Relaxed crystal structures

ThBeGe (P63/mmc), relaxed in r2SCAN+rVV10:
{"group": "P6_3/mmc", "cell": {"a": 3.949, "c": 8.623}, "sites": [["Th", "2a", 0, 0, 0], ["Be", "2c", "1/3", "2/3", 0.25], ["Ge", "2d", "1/3", "2/3", 0.75]]}

ThBeSi (P63/mmc), relaxed in r2SCAN+rVV10:
{"group": "P6_3/mmc", "cell": {"a": 3.917, "c": 8.555}, "sites": [["Th", "2a", 0, 0, 0], ["Be", "2c", "1/3", "2/3", 0.25], ["Si", "2d", "1/3", "2/3", 0.75]]}

ThZnSi (P63/mmc), relaxed in r2SCAN+rVV10:
{"group": "P6_3/mmc", "cell": {"a": 4.116, "c": 8.496}, "sites": [["Th", "2a", 0, 0, 0], ["Zn", "2c", "1/3", "2/3", 0.25], ["Si", "2d", "1/3", "2/3", 0.75]]}

ThAuSi (P-6m2), relaxed in r2SCAN+rVV10:
{"group": "P-6m2", "cell": {"a": 4.276, "c": 4.177}, "sites": [["Th", "1a", 0, 0, 0], ["Au", "1d", "1/3", "2/3", 0.5], ["Si", "1f", "2/3", "1/3", 0.5]]}

ThAlB (P63/mmc), relaxed in r2SCAN+rVV10:
{"group": "P6_3/mmc", "cell": {"a": 3.798, "c": 8.728}, "sites": [["Th", "2a", 0, 0, 0], ["B", "2c", "1/3", "2/3", 0.25], ["Al", "2d", "1/3", "2/3", 0.75]]}

ThBeSi (P-6m2), relaxed in r2SCAN+rVV10:
{"group": "P-6m2", "cell": {"a": 3.921, "c": 4.286}, "sites": [["Th", "1a", 0, 0, 0], ["Be", "1d", "1/3", "2/3", 0.5], ["Si", "1f", "2/3", "1/3", 0.5]]}

ThBeSi (I41md), relaxed in r2SCAN+rVV10:
{"group": "I4_1md", "cell": {"a": 4.082, "c": 13.72}, "sites": [["Th", "4a", 0, 0, 0], ["Be", "4a", 0, 0, 0.5839], ["Si", "4a", 0, 0, 0.4177]]}

ThBeSi (P63/mmc), relaxed in r2SCAN+rVV10:
{"group": "P6_3/mmc", "cell": {"a": 3.92, "c": 17.117}, "sites": [["Th", "2a", 0, 0, 0], ["Th", "2b", 0, 0, 0.25], ["Be", "4f", "1/3", "2/3", 0.1256], ["Si", "4f", "1/3", "2/3", 0.6245]]}

ThBeSi (P4/nmm), relaxed in r2SCAN+rVV10:
{"group": "P4/nmm", "origin": 2, "cell": {"a": 4.096, "c": 6.701}, "sites": [["Th", "2c", 0.25, 0.25, 0.6755], ["Be", "2a", 0.75, 0.25, 0], ["Si", "2c", 0.25, 0.25, 0.1867]]}
